Relaxed structures: I4/m Nb21S8(110) on Pnnm Pd2B(010)

3 cells of Nb21S8(110) on 8 of Pd2B(010), with [001] along [201]; the film is strained by +3.6% and −4.9% in the plane and +0.9% along its normal. The learned potential PET-MAD placed the film on the substrate, for up to three pairs of terminations. DFT then relaxed up to 6 Å on each side of the interface, with the rest of the substrate held and the rest of the film rigid, and the same atoms of each slab alone.

The interface (40 B, 63 Nb, 80 Pd and 24 S atoms), relaxed in r2SCAN+rVV10:
207
Lattice="3.1368 9.4032 0 -12.5471 0 0 0 0 38.4" pbc="T T F"
Pd -10.981 3.557 7.382
Pd -7.844 3.557 7.382
Pd -4.707 3.557 7.382
Pd -1.571 3.557 7.382
Pd -7.844 8.259 7.382
Pd -4.707 8.259 7.382
Pd -1.571 8.259 7.382
Pd 1.566 8.259 7.382
B -9.412 0.017 8.004
B -6.275 0.017 8.004
B -3.138 0.017 8.004
B -0.002 0.017 8.004
B -9.412 4.719 8.004
B -6.275 4.719 8.004
B -3.138 4.719 8.004
B -0.002 4.719 8.004
Pd -10.98 1.192 8.763
Pd -7.843 1.192 8.763
Pd -4.707 1.192 8.763
Pd -1.57 1.192 8.763
Pd -7.843 5.894 8.763
Pd -4.707 5.894 8.763
Pd -1.57 5.894 8.763
Pd 1.567 5.894 8.763
Pd -9.411 3.529 9.824
Pd -6.274 3.529 9.824
Pd -3.138 3.529 9.824
Pd -0.001 3.529 9.824
Pd -9.411 8.231 9.824
Pd -6.274 8.231 9.824
Pd -3.138 8.231 9.824
Pd -0.001 8.231 9.824
B -10.982 2.343 10.565
B -7.845 2.343 10.565
B -4.708 2.343 10.565
B -1.571 2.343 10.565
B -7.845 7.045 10.565
B -4.708 7.045 10.565
B -1.571 7.045 10.565
B 1.565 7.045 10.565
Pd -9.412 1.194 11.373
Pd -6.276 1.194 11.373
Pd -3.139 1.194 11.373
Pd -0.002 1.194 11.373
Pd -9.412 5.896 11.373
Pd -6.276 5.896 11.373
Pd -3.139 5.896 11.373
Pd -0.002 5.896 11.373
Pd -10.979 3.541 12.337
Pd -7.842 3.541 12.337
Pd -4.705 3.541 12.337
Pd -1.568 3.541 12.337
Pd -7.842 8.242 12.337
Pd -4.705 8.242 12.337
Pd -1.568 8.242 12.337
Pd 1.568 8.242 12.337
B -9.41 0 13.135
B -6.274 0 13.135
B -3.137 0 13.135
B 0 0 13.135
B -9.41 4.702 13.135
B -6.274 4.702 13.135
B -3.137 4.702 13.135
B 0 4.702 13.135
Pd -7.827 1.159 13.837
Pd -4.708 1.136 13.909
Pd -11.008 1.164 13.875
Pd -4.725 5.853 13.941
Pd -1.568 5.861 13.91
Pd 1.599 5.862 13.892
Pd -1.544 1.051 14.055
Pd -7.852 5.81 14.072
Pd -3.07 3.404 14.802
Pd -9.418 3.492 14.813
Pd -0.062 8.146 14.801
Pd -0.075 3.426 14.88
Pd -6.272 3.509 14.864
Pd -6.247 8.111 14.871
Pd -9.278 8.188 14.902
Pd -3.161 8.228 14.98
B -7.78 2.233 15.579
B -11.04 2.364 15.63
B -4.716 2.366 15.621
B 1.624 7.075 15.606
B -1.599 7.022 15.784
B -1.519 2.202 15.857
B -4.705 7.094 15.879
B -7.795 7.154 15.982
Pd -9.476 1.131 16.219
Pd -3.18 5.709 16.249
Pd 0.097 5.819 16.283
Pd -6.216 1.191 16.505
Pd -3.248 1.269 16.482
Pd -6.273 5.858 16.569
Pd -9.448 6.103 16.797
Pd 0.17 1.322 16.853
Pd 1.537 8.594 17.014
Pd -7.987 3.524 17.189
Pd -10.847 3.749 17.242
Pd -4.724 3.567 17.353
Pd -1.341 8.475 17.383
Pd -1.684 3.551 17.474
Pd -6.968 8.339 17.672
Pd -3.976 7.732 17.859
B -9.544 2.191 18.039
B 0.051 4.708 18.249
B -3.305 4.876 18.242
B -6.567 4.354 18.389
Pd -1.559 6.042 18.42
Pd -8.056 0.671 18.473
B 0.241 8.71 18.764
Pd -2.131 1.264 18.906
Pd -7.691 6.116 19.026
Pd 0.953 6.629 18.964
Nb -9.349 8.214 18.991
B -9.721 5.783 19.085
Pd -5.098 5.57 19.218
Pd -6.248 2.456 19.294
Pd 0.237 2.957 19.361
Nb -10.568 0.878 19.634
Nb -9.197 3.697 19.702
B -0.366 0.79 19.928
B -4.041 8.749 19.942
Nb -4.944 0.039 19.999
Nb -3.721 3.276 20.064
Nb -3.014 6.693 20.36
Nb -6.03 7.81 20.708
Nb -8.023 1.427 21.029
Nb -6.903 4.566 21.037
Nb 1.007 8.697 21.011
Nb -0.056 5.288 21.077
Nb -1.173 2.207 21.492
Nb -9.883 6.054 21.465
S -3.413 1.315 21.61
S -2.29 4.478 21.662
S -1.123 7.575 21.659
Nb -10.922 2.85 21.783
Nb -8.858 9.13 21.763
Nb -5.685 2.299 22.182
Nb -4.671 5.433 22.182
Nb -3.605 8.605 22.264
Nb -9.643 0.436 22.94
Nb -7.521 6.704 22.884
Nb -8.576 3.582 22.958
Nb -3.34 3.08 23.422
S -10.938 4.68 23.38
Nb -2.271 6.239 23.41
Nb -1.211 9.354 23.396
S -12.017 1.499 23.518
S -9.878 7.719 23.463
Nb 0.385 6.883 23.856
Nb -1.753 0.588 23.974
Nb -0.7 3.815 23.952
Nb -7.313 1.212 24.13
Nb -6.258 4.363 24.117
Nb -5.249 7.486 24.134
Nb -10.289 2.568 25
Nb -9.235 5.709 24.96
Nb -8.207 8.83 24.967
Nb -4.843 1.946 25.463
Nb -3.798 5.08 25.463
Nb -2.752 8.215 25.463
Nb -8.964 0.138 26.15
Nb -7.918 3.273 26.15
Nb -6.873 6.407 26.15
S -0.777 0.275 26.186
S 0.269 3.409 26.186
S 1.315 6.543 26.186
Nb -2.062 2.505 26.305
Nb -1.016 5.639 26.305
Nb 0.029 8.774 26.305
S -6.811 1.048 26.667
S -5.766 4.182 26.667
S -4.72 7.316 26.667
Nb -11.554 1.358 27.6
Nb -10.508 4.493 27.6
Nb -9.463 7.627 27.6
S -3.85 1.344 27.682
S -2.805 4.478 27.682
S -1.759 7.613 27.682
Nb -8.774 1.954 28.489
Nb -7.729 5.089 28.489
Nb -6.683 8.223 28.489
Nb -1.604 0.566 28.64
Nb -5.896 2.425 28.555
Nb -0.559 3.701 28.64
Nb -4.851 5.559 28.555
Nb 0.487 6.835 28.64
Nb -3.805 8.694 28.555
S -10.78 2.861 29.584
Nb -3.256 2.854 29.631
S -9.734 5.995 29.584
Nb -2.21 5.988 29.631
S -8.689 9.13 29.584
Nb -1.164 9.123 29.631
S -8.59 0.176 30.3
S -7.544 3.311 30.3
S -6.499 6.445 30.3
Nb -0.291 1.844 30.511
Nb 0.754 4.978 30.511
Nb 1.8 8.113 30.511
Nb -6.32 1.107 30.719
Nb -5.274 4.242 30.719
Nb -4.229 7.376 30.719
S -2.571 0.872 31.097
S -1.526 4.006 31.097
S -0.48 7.141 31.097

The strained slab of I4/m Nb21S8(110) alone (63 Nb and 24 S atoms), relaxed in r2SCAN+rVV10:
87
Lattice="3.1368 9.4032 0 -12.5471 0 0 0 0 25.6" pbc="T T F"
Nb -10.311 0.791 7.129
Nb -9.265 3.925 7.129
Nb -8.22 7.06 7.129
Nb -5.619 0.202 7.549
Nb -4.574 3.337 7.549
Nb -3.528 6.471 7.549
Nb -8.046 1.616 8.213
Nb -7 4.751 8.213
Nb -5.955 7.885 8.212
S -3.546 1.243 8.484
S -2.501 4.377 8.484
S -1.455 7.511 8.484
Nb -1.285 2.168 8.811
Nb -0.239 5.303 8.811
Nb 0.806 8.437 8.811
Nb -10.947 2.822 8.935
Nb -9.902 5.956 8.935
Nb -8.856 9.09 8.935
Nb -5.771 2.266 9.558
Nb -4.726 5.4 9.558
Nb -3.68 8.534 9.558
Nb -9.665 0.458 10.23
Nb -8.62 3.593 10.23
Nb -7.574 6.727 10.23
Nb -3.303 2.991 10.595
Nb -2.257 6.126 10.595
Nb -1.211 9.26 10.595
S 0.473 1.472 10.728
S 1.518 4.606 10.728
S 2.564 7.74 10.728
Nb -1.778 0.57 11.292
Nb -0.732 3.704 11.292
Nb 0.313 6.839 11.292
Nb -7.357 1.209 11.467
Nb -6.311 4.344 11.467
Nb -5.265 7.478 11.467
Nb -10.326 2.539 12.223
Nb -9.28 5.674 12.223
Nb -8.235 8.808 12.223
Nb -4.849 1.892 12.78
Nb -3.804 5.026 12.78
Nb -2.758 8.16 12.78
Nb -8.97 0.084 13.466
S -0.782 0.22 13.503
Nb -7.924 3.218 13.466
S 0.263 3.354 13.503
Nb -6.878 6.353 13.466
S 1.309 6.489 13.503
Nb -2.068 2.45 13.622
Nb -1.022 5.585 13.622
Nb 0.023 8.719 13.622
S -6.817 0.993 13.984
S -5.772 4.128 13.984
S -4.726 7.262 13.984
Nb -11.56 1.304 14.917
Nb -10.514 4.438 14.917
Nb -9.469 7.573 14.917
S -3.856 1.289 14.999
S -2.811 4.424 14.999
S -1.765 7.558 14.999
Nb -8.78 1.9 15.806
Nb -7.735 5.034 15.806
Nb -6.689 8.169 15.806
Nb -5.902 2.371 15.872
Nb -4.857 5.505 15.872
Nb -3.811 8.639 15.872
Nb -1.61 0.512 15.957
Nb -0.565 3.646 15.957
Nb 0.481 6.781 15.957
S -10.786 2.806 16.901
Nb -3.261 2.799 16.948
S -9.74 5.941 16.901
Nb -2.216 5.934 16.948
S -8.694 9.075 16.901
Nb -1.17 9.068 16.948
S -8.596 0.122 17.617
S -7.55 3.256 17.617
S -6.505 6.391 17.617
Nb -0.297 1.79 17.828
Nb 0.748 4.924 17.828
Nb 1.794 8.058 17.828
Nb -6.326 1.052 18.036
Nb -5.28 4.187 18.036
Nb -4.235 7.321 18.036
S -2.577 0.818 18.414
S -1.531 3.952 18.414
S -0.486 7.086 18.414
